Relaxed point defects in Al4SbAs3 (P-43m)

Each is one defect in a periodic cell, named by the atoms that it adds and removes. Nearby atoms may have rearranged, and its site needn't be the most stable one. Unless it was free, the lattice is the bulk crystal's, which may come from another functional.

One As vacancy (Al24As17Sb6, charge +3), relaxed in r2SCAN+rVV10:
47
Lattice="-5.7898 -5.7898 5.7898 -5.7898 5.7898 5.7898 -5.7898 0 -11.5795" pbc="T T T"
Al -7.322 -1.528 -10.045
Al -7.716 1.181 -6.983
Sb -5.696 0.076 -5.886
As -8.584 -2.846 -5.837
As -8.782 2.941 -5.756
Sb -11.571 -0.061 -5.729
Al -9.646 -4.61 -4.61
Al -7.16 -1.483 -4.328
Al -10.131 1.509 -4.244
As -8.571 0.054 -2.991
As -2.893 -0.002 -2.9
As -11.578 2.92 -2.899
Al -13.026 1.507 -1.557
Al -7.185 -4.271 -1.541
Al -4.256 -1.499 -1.499
Al -7.234 1.536 -1.504
Al -10.044 4.261 -1.543
Al -9.605 -1.186 -1.219
Sb -11.584 -0.06 -0.07
As -8.579 -2.952 0.018
Sb -5.79 -0.018 -0.016
As -8.681 2.886 -0.03
Sb -0.091 0.075 0.082
Al -10.042 -4.273 1.514
Al -13.004 -1.584 1.487
Al -7.264 -1.478 1.528
Al -10.054 1.478 1.465
Al -4.392 1.517 1.531
Al -7.32 4.289 1.489
As -11.532 -2.911 2.877
As -5.835 -2.911 2.901
As -14.347 -0.057 2.91
As -3.017 -0.057 2.871
As -8.685 -0.004 2.89
As -11.511 2.904 2.856
As -5.856 2.901 2.923
Al -7.324 -4.272 4.264
Al -4.363 -1.585 4.291
Al -10.105 -1.479 4.253
Al -7.313 1.476 4.316
Al -4.417 4.305 4.316
As -8.788 -2.951 5.762
Sb -11.579 -0.015 5.794
As -8.687 2.887 5.81
Al -7.761 -1.186 6.999
Al -10.133 1.537 7.283
As -8.798 0.054 8.769

One As vacancy (Al24As17Sb6, charge +1), relaxed in r2SCAN+rVV10:
47
Lattice="-5.7898 -5.7898 5.7898 -5.7898 5.7898 5.7898 -5.7898 0 -11.5795" pbc="T T T"
Al -7.261 -1.466 -10.061
Al -10.103 -1.613 -7.249
Al -10.202 4.395 -7.151
Al -7.673 1.208 -6.966
Sb -5.647 0.077 -5.883
As -8.61 -2.902 -5.767
Sb -11.559 -0.048 -5.737
As -8.784 2.942 -5.723
Sb -11.515 -5.541 -5.513
Al -7.185 -1.453 -4.371
Al -10.101 1.483 -4.197
Al -9.975 -3.914 -3.91
As -8.614 -0.033 -2.944
As -2.876 0.007 -2.886
As -11.591 2.906 -2.867
As -14.576 0.064 -2.789
Al -9.966 -1.885 -1.897
Al -9.988 4.287 -1.584
Al -4.271 -1.533 -1.543
Al -13.018 1.467 -1.453
Al -7.267 1.482 -1.525
Sb -11.447 -0.251 -0.266
As -8.605 -2.907 -0.05
Sb -5.764 -0.013 -0.017
As -8.663 2.882 -0.035
Al -13.009 -1.475 1.439
Al -10.073 1.387 1.357
Al -9.993 -4.23 1.494
Al -7.29 -1.488 1.475
Al -7.301 4.292 1.495
Al -4.377 1.529 1.561
As -11.521 2.847 2.795
As -11.576 -2.907 2.851
As -5.852 -2.9 2.916
As -14.382 0.017 2.852
As -8.687 -0.009 2.874
As -2.998 -0.049 2.9
As -5.831 2.947 2.979
Al -10.112 -1.504 4.235
Al -7.271 -4.323 4.344
Al -12.992 1.477 4.273
Al -7.319 1.478 4.315
As -8.776 -2.944 5.773
Sb -11.535 -0.015 5.805
As -8.667 2.916 5.816
Al -7.726 -1.195 7.035
Al -10.115 1.557 7.308

One As vacancy (Al24As17Sb6, charge -1), relaxed in r2SCAN+rVV10:
47
Lattice="-5.7898 -5.7898 5.7898 -5.7898 5.7898 5.7898 -5.7898 0 -11.5795" pbc="T T T"
Al -7.316 -1.431 -10.016
Al -7.458 1.897 -7.656
Al -10.116 -1.517 -7.187
Sb -5.817 0.281 -6.097
As -8.581 -2.888 -5.803
As -8.788 2.9 -5.779
Sb -11.555 -5.51 -5.485
Sb -11.717 -0.261 -5.509
Al -7.178 -1.353 -4.484
Al -10.123 1.445 -4.292
Al -9.912 -3.893 -3.922
Al -13.256 -1.879 -3.862
As -8.602 0 -2.98
As -2.896 0.003 -2.896
As -11.579 2.903 -2.894
As -14.556 0.005 -2.81
Al -9.905 -1.886 -1.929
Al -7.283 1.513 -1.551
Al -10.053 4.358 -1.562
Al -4.285 -1.538 -1.54
Al -13.035 1.447 -1.498
Al -15.983 -1.352 -1.308
Sb -11.441 -0.261 -0.281
As -8.595 -2.92 -0.039
Sb -5.822 -0.022 -0.031
As -8.691 2.91 -0.04
Al -10.047 -4.29 1.417
Al -13.044 -1.518 1.397
Al -10.073 1.383 1.358
Al -7.286 -1.517 1.506
Al -4.38 1.482 1.535
Al -7.294 4.252 1.54
As -11.54 2.894 2.744
As -11.551 -2.902 2.843
As -14.365 -0.001 2.838
As -5.819 -2.902 2.946
As -8.685 -0.01 2.894
As -3.005 0.003 2.951
As -5.828 2.892 3.043
Al -10.084 -1.517 4.283
Al -12.99 1.482 4.252
Al -7.324 -4.289 4.371
Al -7.296 1.384 4.433
As -8.774 -2.919 5.827
Sb -11.55 -0.021 5.819
As -8.678 2.912 5.83
Al -10.087 1.513 7.34

One As vacancy (Al24As17Sb6, charge -3), relaxed in r2SCAN+rVV10:
47
Lattice="-5.7898 -5.7898 5.7898 -5.7898 5.7898 5.7898 -5.7898 0 -11.5795" pbc="T T T"
Al -7.267 -1.418 -10.062
As -8.578 0.144 -8.642
Al -7.004 2.128 -7.502
Al -9.991 -1.421 -7.304
Sb -5.871 0.143 -5.91
As -8.66 -2.903 -5.837
As -8.706 2.894 -5.756
Sb -11.498 -5.642 -5.679
Sb -11.635 -0.155 -5.685
Al -7.312 -1.434 -4.368
Al -10.08 1.442 -4.289
Al -10.341 -3.681 -4.079
Al -12.813 -2.079 -4.082
As -14.368 -0.121 -2.948
As -8.792 -0.131 -2.853
As -2.891 -0.045 -2.901
As -11.576 2.891 -2.903
As -5.846 2.891 -2.917
Al -10.37 -2.095 -1.706
Al -7.364 1.444 -1.555
Al -7.325 -4.293 -1.498
Al -4.3 -1.54 -1.503
Al -13.07 1.446 -1.515
Al -10.101 4.367 -1.525
Al -15.848 -1.43 -1.433
Sb -11.518 -0.144 -0.113
As -8.689 -2.912 0.039
Sb -5.81 -0.002 -0.006
As -8.71 2.902 -0.031
Al -10.115 1.454 1.433
Al -10.092 -4.327 1.489
Al -7.283 -1.535 1.511
Al -13.164 -1.417 1.503
Al -4.251 1.494 1.487
Al -7.274 4.247 1.493
As -14.577 0.138 2.847
As -11.6 2.895 2.844
As -5.732 -2.896 2.897
As -8.685 0.008 2.888
As -5.766 2.89 2.938
Al -7.273 -4.32 4.288
Al -10.087 -1.537 4.262
Al -7.251 1.448 4.35
As -8.68 -2.91 5.737
Sb -11.559 -0.004 5.78
As -8.654 2.905 5.809
Al -10.004 1.446 7.327

One As vacancy (Al24As17Sb6, charge -2, atomic moments summing to 0.2 μB), relaxed in r2SCAN+rVV10:
47
Lattice="-5.7898 -5.7898 5.7898 -5.7898 5.7898 5.7898 -5.7898 0 -11.5795" pbc="T T T"
Al -7.315 -1.443 -10.016
Al -7.463 1.938 -7.688
Al -10.11 -1.512 -7.189
Sb -5.828 0.269 -6.1
As -8.583 -2.878 -5.803
As -8.769 2.907 -5.78
Sb -11.537 -5.516 -5.475
Sb -11.711 -0.249 -5.503
Al -7.176 -1.364 -4.465
Al -10.106 1.466 -4.288
Al -9.88 -3.857 -3.888
Al -13.262 -1.907 -3.843
As -8.606 -0.003 -2.972
As -2.891 -0.002 -2.896
As -11.573 2.903 -2.895
As -14.547 0.006 -2.809
Al -9.899 -1.918 -1.945
Al -7.284 1.51 -1.552
Al -10.046 4.343 -1.556
Al -7.222 -4.287 -1.548
Al -4.281 -1.529 -1.531
Al -13.038 1.468 -1.5
Al -15.974 -1.361 -1.315
Sb -11.436 -0.247 -0.28
As -8.605 -2.918 -0.021
Sb -5.803 -0.006 -0.015
As -8.684 2.902 -0.028
Al -10.054 -4.304 1.419
Al -13.037 -1.514 1.401
Al -10.079 1.38 1.364
Al -7.279 -1.513 1.507
Al -7.288 4.26 1.536
Al -4.345 1.507 1.553
As -11.55 -2.904 2.843
As -14.366 -0.009 2.846
As -11.531 2.897 2.757
As -5.811 -2.9 2.949
As -8.679 -0.009 2.895
As -2.989 0.003 2.954
As -5.826 2.897 3.041
Al -10.079 -1.515 4.282
Al -7.308 -4.304 4.371
Al -7.282 1.38 4.432
As -8.755 -2.917 5.809
Sb -11.552 -0.009 5.809
As -8.675 2.905 5.824
Al -10.076 1.514 7.346

One As vacancy (Al24As17Sb6, atomic moments summing to 0.4 μB), loosely relaxed in r2SCAN+rVV10:
47
Lattice="-5.7898 -5.7898 5.7898 -5.7898 5.7898 5.7898 -5.7898 0 -11.5795" pbc="T T T"
Al -7.314 -1.452 -10.028
Al -7.411 1.814 -7.58
Al -10.117 -1.51 -7.207
Al -10.182 4.414 -7.12
Sb -5.798 0.237 -6.052
As -8.607 -2.874 -5.795
As -8.758 2.912 -5.786
Sb -11.697 -0.215 -5.559
Sb -11.568 -5.552 -5.528
Al -7.188 -1.376 -4.459
Al -10.118 1.454 -4.297
Al -9.962 -3.965 -3.987
Al -13.217 -1.801 -3.946
As -8.614 -0.009 -2.983
As -2.897 0.005 -2.895
As -11.578 2.9 -2.895
As -14.545 -0.004 -2.807
Al -9.949 -1.818 -1.856
Al -10.053 4.335 -1.552
Al -4.285 -1.532 -1.538
Al -13.04 1.456 -1.493
Al -7.287 1.509 -1.536
Sb -11.459 -0.218 -0.238
As -8.609 -2.932 -0.047
Sb -5.817 -0.023 -0.031
As -8.686 2.907 -0.033
Al -10.049 -4.289 1.439
Al -13.042 -1.507 1.417
Al -10.061 1.399 1.38
Al -7.288 -1.511 1.499
Al -4.385 1.49 1.535
Al -7.295 4.258 1.539
As -11.541 2.893 2.755
As -11.557 -2.901 2.855
As -5.814 -2.902 2.935
As -14.385 0.009 2.86
As -8.685 -0.017 2.894
As -2.984 0.013 2.928
As -5.828 2.892 3.033
Al -10.084 -1.509 4.288
Al -12.985 1.488 4.253
Al -7.319 -4.29 4.351
Al -7.31 1.403 4.41
As -8.76 -2.929 5.833
Sb -11.555 -0.022 5.82
As -8.685 2.909 5.823
Al -10.084 1.509 7.326

One As vacancy (Al24As17Sb6, charge +2, atomic moments summing to 0.3 μB), relaxed in r2SCAN+rVV10:
47
Lattice="-5.7898 -5.7898 5.7898 -5.7898 5.7898 5.7898 -5.7898 0 -11.5795" pbc="T T T"
Al -7.518 1.558 -7.355
Sb -5.77 0.158 -5.972
As -8.576 -2.845 -5.849
As -8.772 2.932 -5.776
Sb -11.637 -0.15 -5.637
Al -9.669 -4.591 -4.615
Al -7.168 -1.433 -4.38
Al -10.124 1.482 -4.298
As -8.571 0.064 -2.995
As -2.897 0.003 -2.908
As -11.558 2.916 -2.919
Al -7.184 -4.26 -1.554
Al -13.028 1.503 -1.575
Al -4.262 -1.494 -1.502
Al -7.238 1.555 -1.516
Al -10.065 4.299 -1.534
Al -9.622 -1.194 -1.239
Sb -11.582 -0.051 -0.064
As -8.577 -2.946 0.014
Sb -5.818 -0.02 -0.024
As -8.686 2.905 -0.031
Sb -0.117 0.085 0.088
Al -10.06 -4.296 1.475
Al -13.02 -1.588 1.477
Al -7.251 -1.497 1.542
Al -10.043 1.481 1.468
Al -4.387 1.491 1.511
Al -7.306 4.27 1.518
Al -1.554 -1.515 1.554
As -11.519 2.932 2.824
As -11.511 -2.9 2.873
As -5.796 -2.91 2.92
As -14.35 -0.044 2.897
As -8.675 -0.007 2.898
As -3.008 -0.024 2.887
As -5.841 2.871 2.961
Al -7.343 -4.25 4.272
Al -10.084 -1.47 4.284
Al -4.348 -1.525 4.324
Al -4.405 4.332 4.349
Al -7.307 1.434 4.372
As -8.78 -2.937 5.788
Sb -11.591 -0.013 5.8
As -8.691 2.891 5.812
Al -10.107 1.509 7.287
Al -7.539 -1.561 7.371
As -8.777 0.025 8.761

One As vacancy (Al24As17Sb6, charge +3), relaxed in HSE06:
47
Lattice="-5.7898 -5.7898 5.7898 -5.7898 5.7898 5.7898 -5.7898 0 -11.5795" pbc="T T T"
Al -7.745 1.141 -6.938
Sb -5.69 0.06 -5.869
As -8.583 -2.844 -5.841
Sb -11.558 -0.044 -5.749
As -8.783 2.945 -5.75
Al -9.623 -4.65 -4.653
Al -7.162 -1.486 -4.326
Al -10.126 1.505 -4.244
As -8.569 0.052 -2.989
As -2.894 -0.004 -2.899
As -11.577 2.919 -2.901
Al -13.03 1.507 -1.558
Al -4.263 -1.497 -1.499
Al -7.24 1.538 -1.499
Al -10.041 4.257 -1.542
Al -9.591 -1.151 -1.183
Sb -11.598 -0.041 -0.052
As -8.576 -2.952 0.017
Sb -5.797 -0.015 -0.018
As -8.679 2.889 -0.023
Sb -0.097 0.055 0.066
Al -10.04 -4.27 1.519
Al -13.008 -1.579 1.492
Al -7.264 -1.477 1.527
Al -1.536 -1.533 1.532
Al -10.049 1.475 1.465
Al -4.4 1.516 1.527
Al -7.315 4.292 1.49
As -11.536 -2.911 2.883
As -5.83 -2.91 2.897
As -14.349 -0.053 2.915
As -3.016 -0.053 2.864
As -8.684 -0.005 2.89
As -11.508 2.901 2.852
As -5.86 2.899 2.926
Al -7.325 -4.27 4.261
Al -4.357 -1.579 4.287
Al -10.104 -1.477 4.252
Al -12.966 1.516 4.252
Al -7.318 1.475 4.316
Al -4.414 4.301 4.314
As -8.79 -2.952 5.761
Sb -11.571 -0.016 5.797
As -8.689 2.89 5.802
Al -7.776 -1.151 6.963
Al -10.128 1.538 7.278
As -8.799 0.054 8.767

One As vacancy (Al24As17Sb6, charge +2, atomic moments summing to 0.3 μB), relaxed in HSE06:
47
Lattice="-5.7898 -5.7898 5.7898 -5.7898 5.7898 5.7898 -5.7898 0 -11.5795" pbc="T T T"
Al -7.517 1.541 -7.337
Sb -5.773 0.145 -5.96
As -8.579 -2.84 -5.849
As -8.769 2.926 -5.772
Sb -11.635 -0.135 -5.649
Al -9.658 -4.615 -4.638
Al -7.161 -1.442 -4.373
Al -10.128 1.485 -4.292
As -8.573 0.059 -2.999
As -2.898 0.004 -2.907
As -11.567 2.917 -2.915
Al -13.033 1.502 -1.569
Al -7.179 -4.262 -1.549
Al -4.265 -1.491 -1.499
Al -7.245 1.549 -1.514
Al -10.069 4.294 -1.532
Al -9.615 -1.169 -1.214
Sb -11.592 -0.036 -0.05
As -8.581 -2.948 0.014
Sb -5.816 -0.013 -0.021
As -8.681 2.908 -0.029
Sb -0.114 0.062 0.071
Al -10.066 -4.294 1.479
Al -13.026 -1.582 1.476
Al -7.256 -1.49 1.537
Al -10.039 1.481 1.463
Al -4.38 1.494 1.516
Al -7.303 4.275 1.516
Al -1.556 -1.517 1.55
As -11.511 2.924 2.829
As -11.524 -2.9 2.874
As -5.806 -2.91 2.915
As -14.355 -0.043 2.904
As -8.676 -0.004 2.897
As -3.002 -0.025 2.891
As -5.838 2.876 2.957
Al -7.344 -4.252 4.275
Al -10.086 -1.473 4.279
Al -4.354 -1.527 4.318
Al -4.393 4.323 4.341
Al -7.302 1.437 4.364
As -8.78 -2.934 5.788
Sb -11.583 -0.012 5.801
As -8.689 2.889 5.805
Al -7.541 -1.54 7.349
Al -10.105 1.515 7.287
As -8.773 0.027 8.756

One As vacancy (Al24As17Sb6, charge +1), relaxed in HSE06:
47
Lattice="-5.7898 -5.7898 5.7898 -5.7898 5.7898 5.7898 -5.7898 0 -11.5795" pbc="T T T"
Al -7.251 -1.465 -10.063
Al -10.095 -1.608 -7.246
Al -10.202 4.396 -7.149
Al -7.681 1.188 -6.945
Sb -5.648 0.065 -5.871
As -8.611 -2.91 -5.766
Sb -11.556 -0.037 -5.749
As -8.782 2.942 -5.72
Sb -11.508 -5.541 -5.516
Al -7.194 -1.459 -4.366
Al -10.099 1.479 -4.198
Al -9.975 -3.919 -3.911
As -8.618 -0.035 -2.939
As -2.878 0.006 -2.884
As -11.586 2.904 -2.867
As -14.573 0.065 -2.786
Al -9.973 -1.88 -1.895
Al -9.988 4.29 -1.586
Al -4.272 -1.536 -1.544
Al -7.271 1.487 -1.526
Al -13.009 1.463 -1.45
Sb -11.435 -0.246 -0.264
As -8.612 -2.898 -0.054
Sb -5.767 -0.013 -0.021
As -8.671 2.883 -0.034
Al -13 -1.472 1.435
Al -10.077 1.387 1.359
Al -9.99 -4.23 1.491
Al -7.29 -1.49 1.477
Al -7.303 4.291 1.494
Al -4.382 1.53 1.56
As -11.574 -2.909 2.849
As -14.384 0.016 2.844
As -11.529 2.845 2.797
As -5.841 -2.897 2.918
As -8.69 -0.011 2.874
As -2.994 -0.047 2.895
As -5.833 2.948 2.982
Al -10.11 -1.507 4.237
Al -7.263 -4.324 4.342
Al -13.003 1.478 4.272
Al -7.324 1.481 4.314
As -8.772 -2.949 5.772
Sb -11.534 -0.014 5.803
As -8.667 2.92 5.818
Al -7.736 -1.173 7.013
Al -10.111 1.554 7.308

One As vacancy (Al24As17Sb6, atomic moments summing to 0.4 μB), loosely relaxed in HSE06:
47
Lattice="-5.7898 -5.7898 5.7898 -5.7898 5.7898 5.7898 -5.7898 0 -11.5795" pbc="T T T"
Al -7.312 -1.449 -10.025
Al -7.397 1.79 -7.557
Al -10.113 -1.511 -7.203
Sb -5.797 0.224 -6.041
As -8.61 -2.882 -5.788
As -8.757 2.904 -5.791
Sb -11.689 -0.204 -5.572
Sb -11.569 -5.563 -5.538
Al -7.193 -1.38 -4.451
Al -10.121 1.453 -4.295
Al -9.977 -3.984 -4.005
Al -13.198 -1.778 -3.969
As -8.626 -0.014 -2.98
As -2.895 0.006 -2.894
As -11.58 2.901 -2.894
As -14.532 -0.006 -2.81
Al -9.97 -1.797 -1.837
Al -10.054 4.339 -1.556
Al -4.285 -1.533 -1.537
Al -13.036 1.455 -1.49
Al -7.289 1.508 -1.543
Al -15.965 -1.379 -1.336
Sb -11.465 -0.21 -0.225
As -8.624 -2.92 -0.051
Sb -5.818 -0.021 -0.029
As -8.688 2.907 -0.037
Al -10.051 -4.287 1.437
Al -13.046 -1.507 1.413
Al -10.064 1.404 1.382
Al -7.289 -1.517 1.501
Al -4.376 1.491 1.535
Al -7.296 4.257 1.536
As -11.559 -2.899 2.848
As -11.546 2.89 2.762
As -5.809 -2.901 2.94
As -14.392 0.015 2.852
As -8.686 -0.018 2.893
As -2.978 0.017 2.936
As -5.824 2.894 3.028
Al -10.082 -1.516 4.287
Al -12.997 1.49 4.256
Al -7.316 -4.289 4.354
Al -7.307 1.406 4.404
As -8.749 -2.923 5.838
Sb -11.552 -0.021 5.818
As -8.681 2.909 5.825
Al -10.08 1.508 7.329

One As vacancy (Al24As17Sb6, charge -1), relaxed in HSE06:
47
Lattice="-5.7898 -5.7898 5.7898 -5.7898 5.7898 5.7898 -5.7898 0 -11.5795" pbc="T T T"
Al -7.315 -1.423 -10.009
Al -7.448 1.899 -7.658
Al -10.114 -1.52 -7.172
Sb -5.823 0.279 -6.1
As -8.578 -2.899 -5.795
As -8.789 2.886 -5.784
Sb -11.548 -5.516 -5.485
Sb -11.722 -0.259 -5.511
Al -7.182 -1.35 -4.483
Al -10.13 1.439 -4.29
Al -9.923 -3.891 -3.92
Al -13.24 -1.88 -3.862
As -8.61 -0.004 -2.974
As -2.895 0.005 -2.894
As -11.58 2.903 -2.894
As -14.546 0.001 -2.818
Al -9.921 -1.883 -1.929
Al -7.283 1.515 -1.557
Al -10.056 4.366 -1.569
Al -4.284 -1.544 -1.543
Al -13.03 1.441 -1.498
Al -15.972 -1.351 -1.308
Sb -11.438 -0.259 -0.279
As -8.605 -2.909 -0.044
Sb -5.82 -0.022 -0.032
As -8.696 2.911 -0.045
Al -10.049 -4.291 1.409
Al -13.046 -1.52 1.384
Al -10.077 1.384 1.358
Al -7.285 -1.523 1.508
Al -4.37 1.484 1.537
Al -7.296 4.247 1.542
As -11.549 2.892 2.744
As -11.554 -2.901 2.831
As -14.368 0.004 2.824
As -8.686 -0.012 2.894
As -5.816 -2.899 2.957
As -3.003 0.008 2.967
As -5.82 2.894 3.045
Al -10.085 -1.523 4.28
Al -13 1.482 4.253
Al -7.32 -4.289 4.379
Al -7.292 1.384 4.431
As -8.766 -2.908 5.832
Sb -11.548 -0.021 5.821
As -8.673 2.914 5.833
Al -10.086 1.517 7.345

One As vacancy (Al24As17Sb6, charge -3), relaxed in HSE06:
47
Lattice="-5.7898 -5.7898 5.7898 -5.7898 5.7898 5.7898 -5.7898 0 -11.5795" pbc="T T T"
Al -7.275 -1.416 -10.055
As -8.565 0.146 -8.618
Al -7.012 2.145 -7.486
Al -9.992 -1.415 -7.298
Sb -5.878 0.143 -5.926
As -8.65 -2.896 -5.844
Sb -11.492 -5.645 -5.665
Sb -11.64 -0.154 -5.678
As -8.718 2.898 -5.748
Al -7.319 -1.422 -4.366
Al -10.081 1.438 -4.282
Al -10.333 -3.668 -4.094
Al -12.818 -2.089 -4.097
As -14.355 -0.125 -2.959
As -5.823 -2.896 -2.945
As -2.892 -0.039 -2.9
As -11.576 2.895 -2.903
As -5.848 2.888 -2.928
As -8.806 -0.137 -2.844
Al -10.364 -2.105 -1.692
Al -7.367 1.44 -1.566
Al -7.336 -4.306 -1.505
Al -4.297 -1.546 -1.508
Al -13.071 1.445 -1.521
Al -10.094 4.37 -1.53
Al -15.839 -1.418 -1.435
Sb -11.516 -0.142 -0.124
As -8.675 -2.912 0.044
Sb -5.805 0 -0.011
As -8.71 2.894 -0.033
Al -10.121 1.452 1.436
Al -10.094 -4.329 1.477
Al -7.274 -1.532 1.519
Al -13.161 -1.414 1.494
Al -4.24 1.482 1.496
Al -7.278 4.242 1.497
As -14.587 0.137 2.824
As -5.732 -2.897 2.913
As -8.684 0.008 2.889
As -5.753 2.893 2.936
Al -7.272 -4.323 4.3
Al -10.095 -1.536 4.255
Al -7.245 1.448 4.345
As -8.695 -2.91 5.732
Sb -11.559 -0.001 5.787
As -8.652 2.896 5.811
Al -10.003 1.446 7.34

One As vacancy (Al24As17Sb6, charge -2, atomic moments summing to 0.2 μB), relaxed in HSE06:
47
Lattice="-5.7898 -5.7898 5.7898 -5.7898 5.7898 5.7898 -5.7898 0 -11.5795" pbc="T T T"
Al -7.314 -1.436 -10.012
Al -7.447 1.945 -7.684
Al -10.11 -1.509 -7.182
Sb -5.83 0.269 -6.106
As -8.582 -2.879 -5.797
As -8.769 2.904 -5.785
Sb -11.531 -5.521 -5.47
Sb -11.709 -0.254 -5.498
Al -7.173 -1.36 -4.467
Al -10.11 1.461 -4.291
Al -9.886 -3.858 -3.891
Al -13.26 -1.903 -3.849
As -8.616 -0.012 -2.972
As -2.888 0.002 -2.893
As -11.571 2.905 -2.898
As -14.537 0.006 -2.81
Al -9.915 -1.92 -1.941
Al -7.29 1.508 -1.559
Al -10.048 4.347 -1.554
Al -7.226 -4.294 -1.545
Al -4.281 -1.529 -1.532
Al -13.032 1.47 -1.497
Al -15.971 -1.357 -1.315
Sb -11.437 -0.245 -0.284
As -8.611 -2.916 -0.026
Sb -5.805 -0.003 -0.022
As -8.687 2.899 -0.028
Al -10.058 -4.312 1.411
Al -13.035 -1.511 1.393
Al -10.087 1.377 1.363
Al -7.28 -1.514 1.505
Al -7.288 4.259 1.537
Al -4.343 1.503 1.552
As -11.551 -2.905 2.834
As -14.374 -0.005 2.835
As -11.54 2.894 2.76
As -8.68 -0.01 2.894
As -5.811 -2.898 2.954
As -2.982 0.014 2.967
As -5.821 2.895 3.043
Al -10.085 -1.515 4.28
Al -7.3 -4.307 4.38
Al -7.275 1.372 4.435
As -8.755 -2.914 5.809
Sb -11.55 -0.006 5.816
As -8.669 2.905 5.824
Al -10.072 1.516 7.351
